Relaxed structures from a DFT study of Cl2 adsorbed on a free monolayer of MoS2

They can include metastable forms and reference structures, such as a clean host or a free molecule. Learned potentials proposed many of the starting structures, and made any amorphous part.

A slab (Cl2Mo16S32), relaxed in r2SCAN+rVV10 with the first atom held:
50
Lattice="12.6927 0 0 -6.3464 10.9922 0 0 0 20" pbc="T T F"
S 1.587 0.916 5
S 4.763 0.916 4.999
S 7.933 0.916 5.002
S 11.104 0.916 4.999
S 0 3.667 4.998
S 3.175 3.667 4.998
S 6.347 3.664 5.002
S 9.52 3.664 5.002
S -1.586 6.413 5.002
S 1.587 6.413 5.002
S 4.76 6.413 5.002
S 7.933 6.412 5.002
S -3.171 9.158 4.999
S 0.001 9.161 5.002
S 3.173 9.161 5.002
S 6.345 9.158 4.999
Mo -0.005 1.836 6.553
Mo 3.179 1.836 6.553
Mo 6.347 1.832 6.557
Mo 9.52 1.832 6.557
Mo -1.586 4.581 6.556
Mo 1.587 4.58 6.556
Mo 4.76 4.581 6.556
Mo 7.933 4.58 6.557
Mo -3.172 7.328 6.557
Mo 0 7.328 6.557
Mo 3.174 7.328 6.557
Mo 6.346 7.328 6.557
Mo -4.759 10.069 6.553
Mo -1.587 10.077 6.556
Mo 1.587 10.077 6.558
Mo 4.761 10.077 6.556
S 1.587 0.916 8.086
S 4.76 0.917 8.113
S 7.933 0.916 8.113
S 11.107 0.917 8.113
S 0 3.664 8.112
S 3.174 3.664 8.112
S 6.347 3.664 8.113
S 9.52 3.664 8.113
S -1.586 6.412 8.113
S 1.587 6.412 8.112
S 4.76 6.412 8.113
S 7.933 6.412 8.113
S -3.173 9.16 8.112
S 0 9.161 8.113
S 3.174 9.161 8.113
S 6.347 9.16 8.112
Cl 1.603 1.278 10.853
Cl 1.62 1.625 12.857

A slab (Cl2Mo16S32), relaxed in r2SCAN+rVV10 with the first atom held:
50
Lattice="12.6927 0 0 -6.3464 10.9922 0 0 0 20" pbc="T T F"
S 1.587 0.916 5
S 4.763 0.915 4.999
S 7.933 0.916 5.002
S 11.104 0.915 4.998
S -0.001 3.667 4.999
S 3.174 3.666 4.999
S 6.347 3.664 5.002
S 9.52 3.664 5.002
S -1.587 6.412 5.002
S 1.586 6.412 5.002
S 4.759 6.412 5.001
S 7.933 6.412 5.001
S -3.172 9.158 4.999
S 0 9.16 5.002
S 3.173 9.16 5.002
S 6.345 9.158 4.998
Mo -0.006 1.835 6.553
Mo 3.179 1.835 6.553
Mo 6.347 1.832 6.557
Mo 9.519 1.831 6.557
Mo -1.587 4.58 6.557
Mo 1.586 4.579 6.556
Mo 4.76 4.581 6.557
Mo 7.933 4.58 6.557
Mo -3.173 7.328 6.557
Mo 0 7.328 6.558
Mo 3.173 7.328 6.557
Mo 6.346 7.328 6.556
Mo -4.76 10.07 6.553
Mo -1.587 10.076 6.556
Mo 1.587 10.076 6.557
Mo 4.76 10.076 6.556
S 1.586 0.916 8.088
S 4.76 0.916 8.112
S 7.933 0.916 8.113
S 11.106 0.916 8.112
S -0.001 3.663 8.112
S 3.174 3.665 8.112
S 6.347 3.664 8.113
S 9.519 3.664 8.113
S -1.587 6.412 8.113
S 1.587 6.411 8.112
S 4.76 6.412 8.112
S 7.933 6.412 8.112
S -3.175 9.16 8.113
S -0.001 9.16 8.113
S 3.174 9.16 8.112
S 6.347 9.159 8.111
Cl 1.301 0.512 10.842
Cl 1.034 0.111 12.818

A slab (Cl2Mo16S32), relaxed in r2SCAN+rVV10 with the first atom held:
50
Lattice="12.6927 0 0 -6.3464 10.9922 0 0 0 20" pbc="T T F"
S 1.587 0.916 5
S 4.758 0.916 4.999
S 7.933 0.915 4.998
S 11.106 0.915 4.999
S 0 3.663 4.998
S 3.173 3.663 4.999
S 6.346 3.664 4.997
S 9.519 3.663 4.998
S -1.586 6.411 4.997
S 1.586 6.413 4.998
S 4.759 6.413 4.998
S 7.931 6.411 4.997
S -3.174 9.16 4.998
S 0 9.161 4.999
S 3.173 9.161 5
S 6.346 9.161 5
Mo 0 1.832 6.554
Mo 3.173 1.832 6.557
Mo 6.346 1.832 6.553
Mo 9.519 1.832 6.554
Mo -1.587 4.58 6.553
Mo 1.586 4.581 6.553
Mo 4.76 4.581 6.553
Mo 7.932 4.58 6.553
Mo -3.173 7.326 6.551
Mo -0.001 7.328 6.554
Mo 3.173 7.328 6.554
Mo 6.346 7.328 6.554
Mo -4.76 10.076 6.555
Mo -1.587 10.076 6.554
Mo 1.586 10.076 6.555
Mo 4.76 10.076 6.555
S 1.584 0.916 8.11
S 4.762 0.916 8.109
S 7.932 0.917 8.11
S 11.106 0.916 8.11
S 0 3.664 8.109
S 3.173 3.668 8.108
S 6.345 3.664 8.109
S 9.519 3.664 8.109
S -1.588 6.412 8.108
S 1.586 6.412 8.109
S 4.76 6.412 8.109
S 7.933 6.412 8.108
S -3.173 9.155 8.107
S -0.001 9.16 8.111
S 3.173 9.16 8.11
S 6.347 9.16 8.111
Cl 3.204 1.897 11.276
Cl -3.139 10.899 11.284
